Relaxed structures from a DFT study of Al on Ti's site paired with one Ti vacancy in Al2Ti (Cmmm)

They can include metastable forms and reference structures, such as a clean host or a free molecule. Learned potentials proposed many of the starting structures, and made any amorphous part.

A periodic cell (Al65Ti30), relaxed in r2SCAN:
95
Lattice="-7.8275 0 7.9828 -7.8275 0 -7.9828 7.8275 -12.0748 0" pbc="T T T"
Al -1.953 -9.98 -5.987
Al -3.911 -8.107 -5.989
Al -5.863 -2.077 -5.979
Al -7.819 -0.008 -5.979
Al -3.907 -3.944 -5.95
Al -1.955 -12.065 -3.991
Ti -3.915 -10.179 -3.993
Ti 0.007 -10.184 -3.994
Ti -5.87 -7.911 -3.994
Ti -1.954 -7.922 -3.999
Al -3.911 -6.005 -3.995
Ti -5.896 -4.15 -3.993
Ti -7.848 -1.903 -3.978
Al -5.821 -0.086 -3.991
Ti -1.935 -4.156 -3.948
Al -3.92 -12.065 -1.995
Al -5.876 -9.993 -2.002
Al -1.952 -9.994 -2.001
Al 1.967 -10.008 -1.999
Al -7.834 -8.116 -1.993
Al -3.912 -8.121 -2.007
Al 0.007 -8.127 -1.999
Al -9.787 -5.997 -1.977
Al -5.881 -6.035 -2
Al -1.946 -6.048 -2
Al -7.83 -3.956 -2.013
Al -3.914 -3.949 -2.014
Al 0.007 -3.95 -1.999
Al -9.786 -2.057 -2.034
Al -5.859 -2.076 -2.006
Al -1.97 -2.068 -2.01
Al -7.816 -0.004 -2
Al -3.917 -0.039 -2.018
Al 5.864 -12.072 -0.008
Ti -7.828 -10.192 -0.002
Ti -3.917 -10.173 -0.01
Ti 0.003 -10.198 -0.001
Ti 3.914 -10.167 0.008
Ti -9.784 -7.92 0.002
Ti -5.859 -7.945 -0.009
Ti -1.956 -7.934 -0.008
Ti 1.95 -7.939 0.004
Al -11.734 -6 0.012
Al -7.825 -6.007 -0.007
Al -3.912 -6.041 -0.018
Al 0.001 -6.039 -0.002
Ti -5.832 -4.127 -0.028
Ti -1.961 -4.139 -0.022
Ti 1.933 -4.128 0.02
Al -9.786 -3.905 0.018
Ti -11.721 -1.906 -0.014
Ti -7.85 -1.909 -0.001
Ti -3.912 -1.889 0.011
Ti -0.003 -1.888 -0.001
Al -13.694 -0.006 0.008
Al -9.791 -0.011 0.008
Al -5.864 -0.005 -0.008
Al 3.912 -12.069 1.998
Al -5.864 -10.008 1.997
Al -1.964 -10.009 1.997
Al 1.954 -9.992 1.998
Al -7.823 -8.114 1.986
Al -3.913 -8.132 1.99
Al -0.005 -8.127 1.995
Al -9.775 -5.992 1.98
Al -5.874 -6.032 1.979
Al -1.96 -6.049 1.984
Al 1.955 -6.031 1.995
Al -3.917 -3.957 1.991
Al -7.827 -3.948 2.004
Al -0.003 -3.949 1.996
Al -5.871 -2.088 1.986
Al -1.957 -2.08 1.991
Al -11.747 -0.038 2.014
Al -7.836 -0.008 1.999
Al -9.821 -2.064 2.071
Ti -1.96 -4.159 3.948
Ti -3.915 -10.206 3.991
Ti -0.003 -10.184 3.99
Ti -5.867 -7.928 3.988
Ti -1.961 -7.943 3.992
Al -7.814 -6.045 3.985
Al -3.912 -6.045 3.989
Al -0.018 -6.047 3.991
Ti -5.871 -4.153 3.988
Ti -7.822 -1.903 3.976
Ti -3.91 -1.896 4.005
Al -9.831 -0.065 3.995
Al -5.874 0 3.99
Al -1.965 -9.996 5.985
Al -3.912 -8.121 5.995
Al -5.862 -6.032 5.996
Al -3.915 -3.961 5.971
Al -5.872 -2.087 5.993
Al -7.833 -0.007 5.978

A periodic cell (Al65Ti30), relaxed in r2SCAN:
95
Lattice="-7.8275 0 7.9828 -7.8275 0 -7.9828 7.8275 -12.0748 0" pbc="T T T"
Al -3.901 -8.101 -5.984
Al -5.85 -6.038 -6.004
Al -3.902 -3.974 -5.984
Al -5.865 -2.092 -5.994
Al -7.818 -0.006 -5.989
Al -1.953 -10.007 -5.95
Ti -3.909 -10.175 -4.004
Ti -0.005 -10.175 -4.006
Ti -5.874 -7.91 -4
Al -3.911 -6.038 -3.993
Al -0.006 -6.038 -3.977
Ti -5.874 -4.165 -4
Ti -7.833 -1.9 -3.98
Ti -3.909 -1.9 -4.004
Al -9.784 0 -3.993
Al -5.869 0 -3.993
Ti -1.957 -7.926 -3.942
Ti -1.957 -4.149 -3.942
Al 0.009 -12.069 -1.997
Al 3.909 -12.071 -1.996
Al -5.871 -9.992 -1.999
Al -1.961 -9.993 -1.991
Al 1.962 -9.983 -1.993
Al -7.826 -8.111 -2.026
Al -3.933 -8.116 -1.991
Al 0.003 -8.122 -1.989
Al -9.754 -6.038 -1.978
Al -5.954 -6.038 -1.961
Al -1.966 -6.038 -1.981
Al -7.826 -3.964 -2.026
Al -3.933 -3.96 -1.991
Al 0.003 -3.953 -1.989
Al -9.78 -2.068 -2.037
Al -5.871 -2.084 -1.999
Al -1.961 -2.082 -1.991
Al -11.746 -0.004 -1.996
Al 1.96 -12.065 -0.002
Al 5.875 -12.061 -0.002
Ti -7.841 -10.154 -0.002
Ti -3.926 -10.199 -0.002
Ti 0.002 -10.19 -0.002
Ti 3.96 -10.141 -0.002
Al -9.694 -8.088 -0.002
Ti -5.877 -7.94 -0.002
Ti -1.969 -7.925 -0.002
Ti 1.937 -7.939 -0.002
Al -11.676 -6.038 -0.002
Al -3.951 -6.038 -0.002
Al 0.004 -6.038 -0.002
Ti -1.969 -4.15 -0.002
Ti -5.878 -4.135 -0.002
Ti 1.937 -4.136 -0.002
Al -9.694 -3.987 -0.002
Ti -11.695 -1.935 -0.002
Ti -7.841 -1.921 -0.002
Ti -3.926 -1.876 -0.002
Ti 0.002 -1.885 -0.002
Al -13.694 -0.01 -0.002
Al -9.78 -0.014 -0.002
Al 0.009 -12.069 1.994
Al 3.909 -12.071 1.992
Al -5.871 -9.991 1.995
Al -1.961 -9.993 1.987
Al 1.962 -9.983 1.989
Al -7.826 -8.111 2.022
Al -3.933 -8.116 1.987
Al 0.003 -8.123 1.986
Al -9.754 -6.038 1.974
Al -5.954 -6.038 1.957
Al -1.966 -6.038 1.977
Al -7.826 -3.964 2.022
Al -3.933 -3.96 1.987
Al 0.003 -3.953 1.986
Al -9.78 -2.068 2.033
Al -5.871 -2.084 1.995
Al -1.961 -2.082 1.987
Al -11.746 -0.004 1.992
Ti -1.957 -7.926 3.938
Ti -1.957 -4.149 3.938
Ti -3.909 -10.175 4
Ti -0.005 -10.175 4.003
Ti -5.874 -7.91 3.997
Al -3.911 -6.038 3.989
Al -0.006 -6.038 3.973
Ti -5.874 -4.165 3.997
Ti -7.833 -1.9 3.976
Ti -3.909 -1.9 4
Al -9.783 0 3.99
Al -5.869 0 3.99
Al -1.953 -10.007 5.946
Al -3.901 -8.101 5.98
Al -5.85 -6.038 6.001
Al -3.901 -3.974 5.98
Al -5.865 -2.092 5.99
Al -7.818 -0.006 5.986

A periodic cell (Al65Ti30), relaxed in r2SCAN:
95
Lattice="-7.8275 0 7.9828 -7.8275 0 -7.9828 7.8275 -12.0748 0" pbc="T T T"
Al -5.833 -6.043 -6.008
Al -3.887 -3.974 -5.953
Al -5.858 -2.089 -5.996
Al -7.814 0 -5.986
Al -1.951 -9.992 -5.936
Al -3.89 -8.105 -5.947
Al -1.933 -6.041 -5.949
Ti -3.911 -10.19 -3.994
Ti 0 -10.162 -4.001
Ti -5.861 -7.932 -4.024
Al -3.919 -6.031 -3.964
Al -0.001 -6.04 -3.957
Ti -5.865 -4.155 -4.032
Ti -7.821 -1.93 -3.962
Ti -3.92 -1.905 -3.967
Al -9.776 -0.01 -3.996
Al -5.874 -0.009 -3.979
Ti -1.974 -7.934 -3.894
Ti -1.962 -4.132 -3.903
Al -5.879 -9.976 -2.004
Al -1.959 -10 -1.983
Al 1.969 -9.991 -1.987
Al -3.941 -8.106 -1.987
Al 0.012 -8.124 -1.973
Al -7.832 -8.047 -2.024
Al -1.969 -6.029 -1.961
Al -7.829 -4.027 -2.01
Al -3.955 -3.964 -1.969
Al 0.014 -3.955 -1.977
Al -9.786 -2.084 -2.05
Al -5.883 -2.11 -1.971
Al -1.95 -2.083 -1.982
Al -11.749 -0.009 -2.001
Al -7.828 -0.004 -1.991
Al -3.909 0.001 -1.988
Al -5.953 -5.995 -1.941
Al -5.869 -12.072 -0.003
Al 5.894 -12.049 -0.003
Ti -3.93 -10.193 -0.003
Ti 0.007 -10.204 -0.003
Ti 3.96 -10.163 -0.003
Ti -7.851 -10.119 -0.003
Al -9.793 -8.097 -0.003
Ti -5.837 -7.938 -0.003
Ti -1.97 -7.928 -0.003
Ti 1.976 -7.94 -0.003
Al -11.631 -6.022 -0.003
Ti -7.974 -6.045 -0.003
Al 0.02 -6.041 -0.003
Al -4.003 -5.949 -0.003
Ti -1.952 -4.138 -0.003
Ti 1.968 -4.138 -0.003
Al -9.745 -3.97 -0.003
Ti -11.692 -1.927 -0.003
Ti -7.872 -1.923 -0.003
Ti -3.897 -1.882 -0.003
Ti 0.011 -1.875 -0.003
Al -9.793 -0.011 -0.003
Al -5.869 -0.034 -0.003
Al -5.953 -5.995 1.935
Al -5.879 -9.976 1.998
Al -1.959 -10 1.977
Al 1.969 -9.991 1.981
Al -3.94 -8.106 1.981
Al 0.012 -8.124 1.967
Al -7.832 -8.047 2.018
Al -1.969 -6.029 1.955
Al -7.829 -4.027 2.005
Al -3.955 -3.964 1.963
Al 0.014 -3.955 1.971
Al -9.786 -2.084 2.044
Al -5.883 -2.11 1.966
Al -1.95 -2.083 1.976
Al -11.749 -0.009 1.995
Al -7.828 -0.004 1.985
Al -3.909 0 1.982
Ti -1.974 -7.934 3.889
Ti -1.962 -4.132 3.897
Ti -3.911 -10.19 3.988
Ti 0 -10.162 3.995
Ti -5.862 -7.932 4.018
Al -3.919 -6.031 3.958
Al 0 -6.04 3.951
Ti -5.865 -4.155 4.026
Ti -7.821 -1.93 3.957
Ti -3.92 -1.905 3.962
Al -9.776 -0.01 3.99
Al -5.874 -0.009 3.973
Al -1.95 -9.992 5.931
Al -3.89 -8.105 5.941
Al -1.933 -6.041 5.943
Al -3.887 -3.974 5.947
Al -5.833 -6.043 6.002
Al -5.858 -2.089 5.99
Al -7.814 0 5.98

A periodic cell (Al65Ti30), relaxed in r2SCAN:
95
Lattice="-7.8275 0 7.9828 -7.8275 0 -7.9828 7.8275 -12.0748 0" pbc="T T T"
Al -1.955 -9.985 -5.996
Al -3.908 -8.1 -5.993
Al -3.93 -3.977 -5.991
Al -5.883 -2.075 -6.035
Al -7.832 0 -5.987
Al -1.96 -12.068 -3.992
Ti -3.915 -10.179 -3.996
Ti 0.001 -10.191 -3.995
Ti -5.846 -7.917 -3.998
Ti -1.952 -7.947 -3.999
Al -0.001 -6.051 -3.994
Al -3.94 -6.01 -3.994
Al -6.004 -4.038 -4
Ti -3.959 -1.953 -4.009
Ti -7.821 -1.935 -3.977
Al -5.876 -0.023 -3.993
Ti -1.937 -4.162 -3.95
Al -3.919 -12.071 -1.992
Al 0 -12.07 -1.996
Al -5.867 -9.986 -2.001
Al -1.957 -9.997 -1.997
Al 1.963 -9.998 -2
Al -7.816 -8.086 -2.014
Al -3.914 -8.114 -2.006
Al 0.005 -8.131 -2.004
Al -1.963 -6.052 -2.002
Al -9.723 -5.993 -2.02
Al -5.908 -6.005 -2.01
Al -7.849 -3.969 -1.972
Al -3.925 -3.978 -1.979
Al 0 -3.964 -2.007
Al -9.789 -2.055 -2.031
Al -5.88 -2.082 -1.953
Al -1.962 -2.096 -2.007
Al -3.914 -0.009 -2.007
Ti 1.92 -4.153 -0.054
Al -5.875 -12.071 -0.001
Al 1.96 -12.073 -0.006
Ti -7.827 -10.177 -0.009
Ti -3.915 -10.19 0.002
Ti 0.005 -10.181 0.004
Ti 3.919 -10.184 -0.006
Ti -9.779 -7.905 0
Ti -5.858 -7.948 -0.004
Ti -1.954 -7.928 -0.007
Ti 1.951 -7.947 0.003
Al 0.003 -6.054 -0.016
Al -11.738 -6.015 -0.008
Al -7.822 -6.023 0.002
Al -3.91 -6.049 -0.001
Ti -5.842 -4.157 0.046
Ti -1.952 -4.163 -0.004
Al -9.792 -3.928 0.003
Ti -11.732 -1.911 0.013
Ti -7.846 -1.91 -0.009
Ti -3.918 -1.899 -0.018
Ti 0.002 -1.894 0.003
Al -9.786 -0.01 0.003
Al -1.957 -0.002 -0.008
Al -0.012 -3.955 1.949
Al 0.003 -12.072 1.993
Al -5.87 -9.998 1.996
Al -1.953 -9.995 1.995
Al 1.964 -9.987 1.993
Al -7.825 -8.12 1.991
Al -3.901 -8.127 1.997
Al 0.007 -8.102 2.013
Al -5.866 -6.05 1.996
Al -1.886 -6.051 2.023
Al -9.79 -5.998 1.986
Al 1.928 -5.999 1.999
Al -7.827 -3.966 2.015
Al -3.901 -3.967 1.998
Al -9.791 -2.068 2.043
Al -5.865 -2.092 1.992
Al -1.962 -2.085 1.989
Al -11.745 -0.004 1.999
Al -3.913 -0.003 1.989
Ti -1.963 -4.141 3.946
Al 1.957 -12.073 3.988
Ti -3.907 -10.196 3.99
Ti 0.006 -10.155 3.989
Ti -5.855 -7.921 3.987
Ti -1.954 -7.945 3.992
Al -3.879 -6.044 3.989
Ti -5.859 -4.163 3.987
Ti -7.829 -1.899 3.973
Ti -3.903 -1.89 4.004
Al -9.783 -0.003 3.989
Al -1.952 -9.982 5.988
Al -3.901 -8.114 5.988
Al -5.861 -6.05 5.98
Al -3.907 -3.968 5.962
Al -5.87 -2.09 5.984
Al -7.828 -0.003 5.98

A periodic cell (Al65Ti30), relaxed in r2SCAN:
95
Lattice="-7.8275 0 7.9828 -7.8275 0 -7.9828 7.8275 -12.0748 0" pbc="T T T"
Al -1.956 -9.984 -5.99
Al -3.909 -8.119 -5.989
Al -5.865 -6.047 -5.966
Al -3.908 -3.966 -5.977
Al -5.872 -2.081 -6.006
Al -7.83 -0.003 -5.988
Al 1.956 -12.067 -3.99
Ti -3.918 -10.192 -3.999
Ti -0.007 -10.18 -3.994
Ti -5.868 -7.963 -3.991
Ti -1.963 -7.92 -3.995
Al -0.003 -6.042 -3.994
Ti -5.869 -4.111 -4.035
Ti -7.823 -1.902 -3.975
Ti -3.921 -1.9 -4.002
Al -9.788 -0.003 -3.994
Al -7.784 -6.045 -3.934
Al -3.954 -6.044 -3.931
Ti -1.972 -4.164 -3.937
Al -0.003 -12.069 -1.995
Al 3.918 -12.073 -1.997
Al -5.872 -9.976 -2.002
Al -1.972 -9.988 -2.001
Al 1.959 -9.993 -2.001
Al -7.792 -8.084 -1.999
Al -3.946 -8.097 -1.996
Al 0.003 -8.127 -2.002
Al -1.951 -6.053 -1.987
Al 1.963 -6.05 -1.986
Al -9.782 -5.991 -1.978
Al -7.813 -3.978 -2.044
Al -3.932 -3.97 -2.012
Al 0.002 -3.968 -1.996
Al -9.778 -2.074 -2.037
Al -5.871 -2.07 -2.038
Al -1.966 -2.098 -1.99
Al -11.751 -0.006 -2
Al -5.869 -3.981 -0.091
Ti -7.819 -10.178 0.002
Ti -3.929 -10.186 0.003
Ti -0.006 -10.19 -0.005
Ti 3.927 -10.182 -0.007
Ti -5.865 -7.965 -0.004
Ti -9.779 -7.926 -0.005
Ti -1.957 -7.947 -0.003
Ti 1.952 -7.945 0.013
Al 0.002 -6.06 0.002
Al -11.735 -6.02 0.002
Al -7.811 -5.971 -0.037
Al -3.933 -6.028 -0.03
Ti -1.929 -4.155 -0.01
Ti 1.922 -4.154 0.012
Al -9.784 -3.922 0
Ti -11.714 -1.909 -0.001
Ti -7.83 -1.929 0.003
Ti -3.941 -1.904 0
Ti -0.004 -1.892 -0.004
Al -13.7 -0.007 -0.006
Al -9.79 -0.007 -0.004
Al -5.869 -0.008 -0.005
Al -1.953 -0.002 -0.005
Al -5.877 -5.986 1.944
Al -3.918 -12.073 1.993
Al -5.872 -9.991 2.002
Al -1.959 -9.998 1.997
Al 1.959 -10.009 1.987
Al -7.831 -8.105 1.986
Al -3.911 -8.119 1.991
Al -0.001 -8.13 2.003
Al -9.779 -5.989 1.978
Al -1.959 -6.048 1.987
Al -7.836 -3.978 2.038
Al -3.918 -3.976 1.994
Al -0.001 -3.966 1.996
Al -9.786 -2.065 2.032
Al -5.872 -2.092 2.012
Al -1.96 -2.095 1.982
Al -7.83 -0.001 1.987
Al -3.908 -0.005 1.988
Ti -3.907 -10.181 3.993
Ti 0.006 -10.191 3.985
Ti -5.872 -7.919 3.969
Ti -1.948 -7.918 3.999
Al -3.911 -6.042 3.986
Ti -5.867 -4.167 4.02
Ti -1.947 -4.164 3.952
Ti -7.827 -1.92 3.955
Ti -3.914 -1.921 3.98
Al -9.782 -0.002 3.987
Al -5.87 -0.012 3.985
Al -1.94 -9.974 5.984
Al -3.913 -8.114 5.988
Al -3.907 -3.972 5.979
Al -5.87 -2.099 5.992
Al -7.821 -0.01 5.979

A periodic cell (Al65Ti30), relaxed in r2SCAN:
95
Lattice="-7.8275 0 7.9828 -7.8275 0 -7.9828 7.8275 -12.0748 0" pbc="T T T"
Al -1.956 -9.984 -5.997
Al -3.909 -8.107 -5.992
Al -5.87 -5.995 -5.954
Al -3.912 -3.973 -5.984
Al -5.875 -2.083 -6.017
Al -7.834 -0.002 -5.984
Ti -3.921 -10.187 -4.003
Ti -0.009 -10.184 -3.996
Ti -5.868 -7.945 -4
Ti -1.956 -7.943 -4.001
Al -7.813 -6.029 -3.963
Al -3.924 -6.024 -3.966
Ti -7.814 -1.913 -3.981
Ti -3.929 -1.908 -4.011
Al -9.789 0.001 -3.991
Al -5.872 -0.011 -3.992
Ti -1.932 -4.155 -3.946
Al -5.867 -3.982 -3.921
Al -0.001 -12.067 -2
Al 3.918 -12.071 -2.003
Al -5.873 -9.976 -2.006
Al -1.971 -9.987 -2.001
Al 1.959 -9.992 -2.002
Al -7.794 -8.083 -2.009
Al -3.945 -8.097 -2.01
Al 0.002 -8.128 -2.002
Al -1.948 -6.053 -2
Al 1.958 -6.052 -1.999
Al -9.787 -5.995 -1.987
Al -7.809 -3.984 -1.983
Al -3.924 -3.969 -1.977
Al 0.002 -3.967 -2
Al -9.777 -2.076 -2.039
Al -5.868 -2.071 -1.956
Al -1.962 -2.096 -2.002
Al -11.75 -0.005 -1.993
Al -7.779 -6.008 -0.074
Al -3.952 -6.048 -0.064
Al 1.961 -12.064 -0.007
Ti -7.823 -10.183 -0.002
Ti -3.925 -10.19 -0.002
Ti -0.003 -10.184 -0.005
Ti 3.923 -10.177 -0.007
Ti -5.862 -7.982 -0.014
Ti -9.777 -7.899 -0.01
Ti -1.963 -7.926 -0.009
Ti 1.948 -7.948 0.015
Al -0.001 -6.053 0
Al -11.748 -6.021 0
Ti -1.964 -4.162 -0.015
Ti 1.922 -4.159 -0.03
Ti -5.844 -4.104 0.033
Al -9.774 -3.929 0.008
Ti -11.728 -1.923 0.021
Ti -7.835 -1.906 -0.008
Ti -3.921 -1.889 -0.008
Ti 0.002 -1.908 0.016
Al -13.702 -0.006 -0.002
Al -9.787 -0.012 -0.002
Al -1.954 -0.002 -0.002
Al -3.914 -12.072 1.996
Al 0.002 -12.073 1.99
Al -5.873 -10.005 1.999
Al -1.957 -9.998 1.991
Al 1.96 -9.995 1.986
Al -7.829 -8.115 1.978
Al -3.913 -8.129 1.986
Al -0.003 -8.12 2
Al -9.782 -5.994 1.977
Al -5.873 -6.046 1.953
Al -1.957 -6.048 1.989
Al -7.827 -3.964 2.009
Al -3.911 -3.965 1.988
Al -0.006 -3.975 1.98
Al -9.783 -2.062 2.042
Al -5.867 -2.079 2.001
Al -1.956 -2.094 1.998
Al -3.91 -0.003 1.993
Al -1.951 -12.072 3.989
Ti -3.905 -10.185 3.991
Ti 0.009 -10.188 3.98
Ti -5.871 -7.921 3.97
Ti -1.957 -7.943 3.993
Al -7.828 -6.049 3.981
Al -3.912 -6.049 3.984
Ti -5.87 -4.163 3.975
Ti -1.977 -4.157 3.954
Ti -7.833 -1.902 3.977
Ti -3.906 -1.905 4.004
Al -5.869 -0.009 3.991
Al -1.941 -9.972 5.985
Al -3.914 -8.114 5.989
Al -3.916 -3.973 5.97
Al -5.872 -2.098 5.99
Al -7.821 -0.009 5.985

A periodic cell (Al65Ti30), relaxed in r2SCAN:
95
Lattice="-7.8275 0 7.9828 -7.8275 0 -7.9828 7.8275 -12.0748 0" pbc="T T T"
Al -0.003 -12.067 -5.992
Al -1.96 -9.985 -5.994
Al -3.913 -8.104 -5.989
Al -5.867 -6.001 -5.985
Al -3.913 -3.981 -5.989
Al -5.867 -2.075 -6.032
Al -1.96 -12.068 -3.991
Ti -3.915 -10.18 -3.986
Ti -0.002 -10.185 -3.99
Ti -1.946 -7.95 -3.996
Ti -5.869 -7.905 -3.998
Al -7.829 -5.998 -3.981
Al -3.914 -6.014 -3.995
Al -0.001 -6.05 -3.993
Ti -1.925 -4.155 -3.951
Ti -7.826 -1.89 -4.012
Ti -3.948 -1.936 -4.005
Al -5.873 -0.014 -3.997
Al -5.966 -3.956 -3.916
Al -9.727 -2.094 -2.052
Al -5.87 -9.992 -2
Al -1.958 -9.996 -1.995
Al 1.96 -9.996 -2.001
Al -7.827 -8.109 -1.998
Al -3.922 -8.109 -2.002
Al 0.001 -8.129 -1.998
Al -1.962 -6.051 -1.999
Al 1.964 -6.051 -1.998
Al -9.764 -5.994 -1.997
Al -5.889 -5.993 -1.999
Al -3.931 -3.971 -1.982
Al 0.001 -3.961 -1.998
Al -1.957 -2.093 -2.004
Al -11.729 -0.013 -1.989
Al -7.827 -0.009 -1.998
Al -3.925 -0.013 -2.007
Al -5.926 -2.094 -1.944
Al -9.688 -3.956 -0.079
Al 1.962 -12.068 -0.006
Ti -7.829 -10.184 -0.005
Ti -3.917 -10.187 -0.005
Ti 0.004 -10.186 -0.006
Ti 3.917 -10.18 -0.01
Ti 1.948 -7.95 0
Ti -9.784 -7.905 0.002
Ti -5.868 -7.946 -0.002
Ti -1.95 -7.926 -0.001
Al -3.919 -6.051 -0.001
Al -11.74 -6.014 -0.001
Al -7.824 -5.998 -0.015
Al 0.003 -6.05 -0.004
Ti -1.962 -4.158 -0.004
Ti 1.927 -4.155 -0.045
Ti -5.836 -4.136 0.049
Ti -11.705 -1.936 0.009
Ti -7.827 -1.891 0.015
Ti -3.927 -1.901 -0.023
Ti 0.006 -1.903 0.02
Al -13.695 -0.005 -0.004
Al -9.78 -0.014 0
Al -1.96 -0.004 -0.01
Al 0.005 -12.067 1.996
Al -5.872 -9.999 1.993
Al -1.954 -9.999 1.993
Al 1.961 -9.985 1.998
Al -7.83 -8.113 1.986
Al -3.913 -8.131 1.993
Al 0.005 -8.113 2
Al -9.786 -6.001 1.989
Al -5.877 -6.048 1.991
Al -1.949 -6.048 1.995
Al -7.825 -3.965 2.005
Al -3.913 -3.963 1.993
Al -0.001 -3.965 1.981
Al -9.786 -2.075 2.036
Al -5.862 -2.083 2
Al -1.963 -2.082 1.986
Al -11.74 -0.004 1.993
Al -3.913 -0.001 1.993
Ti -1.989 -4.136 3.938
Ti -3.908 -10.187 3.991
Ti 0.004 -10.184 3.991
Ti -5.876 -7.926 3.988
Ti -1.957 -7.947 3.988
Al -3.907 -6.051 3.988
Ti -5.864 -4.158 3.99
Ti -7.831 -1.903 3.967
Ti -3.899 -1.901 4.009
Al -9.785 -0.005 3.99
Al -5.865 -0.004 3.996
Al -1.955 -9.992 5.986
Al -3.903 -8.109 5.988
Al -3.894 -3.971 5.969
Al -5.868 -2.093 5.99
Al -7.827 -0.011 5.985

A periodic cell (Al65Ti30), relaxed in r2SCAN:
95
Lattice="-7.8275 0 7.9828 -7.8275 0 -7.9828 7.8275 -12.0748 0" pbc="T T T"
Al -1.959 -9.982 -5.99
Al -3.914 -8.111 -5.993
Al -5.856 -6.024 -5.991
Al -3.888 -3.958 -6.028
Al -5.856 -2.075 -6.005
Al -7.822 -0.004 -5.977
Al -3.802 -2.102 -4.083
Al -1.958 -12.065 -3.99
Ti -3.915 -10.177 -3.993
Ti -0.012 -10.169 -3.987
Ti -5.877 -7.916 -3.995
Ti -1.953 -7.936 -3.998
Al -7.828 -6.028 -3.992
Al -3.906 -6.034 -3.995
Ti -5.826 -4.12 -3.994
Ti -7.856 -1.904 -3.973
Al -5.862 -0.031 -3.995
Ti -1.958 -4.166 -3.942
Al -3.925 -12.059 -1.999
Al -5.879 -9.989 -2
Al -1.958 -10.001 -1.988
Al 1.964 -10.003 -2.001
Al -7.834 -8.108 -1.993
Al -3.915 -8.124 -1.999
Al 0.003 -8.126 -1.997
Al -1.948 -6.06 -1.993
Al -9.78 -5.983 -1.971
Al -5.878 -6.034 -1.998
Al 1.96 -6.037 -1.992
Al -7.822 -3.953 -2.013
Al -3.906 -3.975 -1.969
Al 0.002 -3.961 -1.996
Al -9.787 -2.055 -2.019
Al -5.843 -2.075 -2.005
Al -1.955 -2.077 -1.984
Al -7.817 -0.002 -1.997
Al -3.911 -0.029 -2.009
Ti -11.774 -1.902 -0.076
Al -5.879 -12.068 -0.002
Al 5.866 -12.069 0.002
Ti -7.836 -10.189 0.001
Ti -3.916 -10.182 0.002
Ti -0.002 -10.197 -0.004
Ti 3.913 -10.175 0.003
Ti -9.784 -7.913 -0.001
Ti -5.864 -7.943 0
Ti -1.956 -7.932 0
Ti 1.948 -7.943 0.005
Al -11.735 -6.012 -0.002
Al -7.834 -5.988 -0.003
Al -3.916 -6.048 -0.003
Al 0.002 -6.043 0.004
Ti -5.831 -4.119 -0.025
Ti -1.962 -4.143 -0.021
Ti 1.933 -4.133 0.008
Ti -7.818 -1.912 -0.016
Ti -3.912 -1.881 0.036
Ti 0.002 -1.887 -0.003
Al -9.793 -0.049 0.023
Al -5.866 0 -0.001
Al -9.792 -3.816 0.104
Al 3.911 -12.065 2.004
Al -5.866 -10.011 2
Al -1.958 -10.001 1.991
Al 1.946 -10.002 1.996
Al -7.828 -8.114 1.986
Al -3.915 -8.13 1.996
Al -0.001 -8.12 1.996
Al -9.775 -5.997 1.981
Al -5.891 -6.02 1.981
Al -1.955 -6.042 1.99
Al -3.917 -3.954 1.997
Al -7.86 -3.911 2.015
Al 0.004 -3.946 2.002
Al -5.89 -2.077 1.995
Al -1.952 -2.079 1.996
Al -11.731 -0.057 1.994
Al -7.86 -0.035 1.994
Ti -3.909 -10.197 3.983
Ti -0.005 -10.178 3.986
Ti -5.867 -7.924 3.985
Ti -1.958 -7.935 3.991
Al -7.825 -6.043 3.981
Al -3.913 -6.038 3.99
Ti -1.958 -4.152 3.954
Ti -5.879 -4.149 3.988
Ti -7.813 -1.922 3.992
Ti -3.912 -1.895 4.008
Al -9.792 -0.038 3.987
Al -5.882 0.001 3.985
Al -1.962 -9.996 5.982
Al -3.91 -8.122 5.989
Al -3.915 -3.964 5.973
Al -5.886 -2.082 5.979
Al -7.838 -0.001 5.979
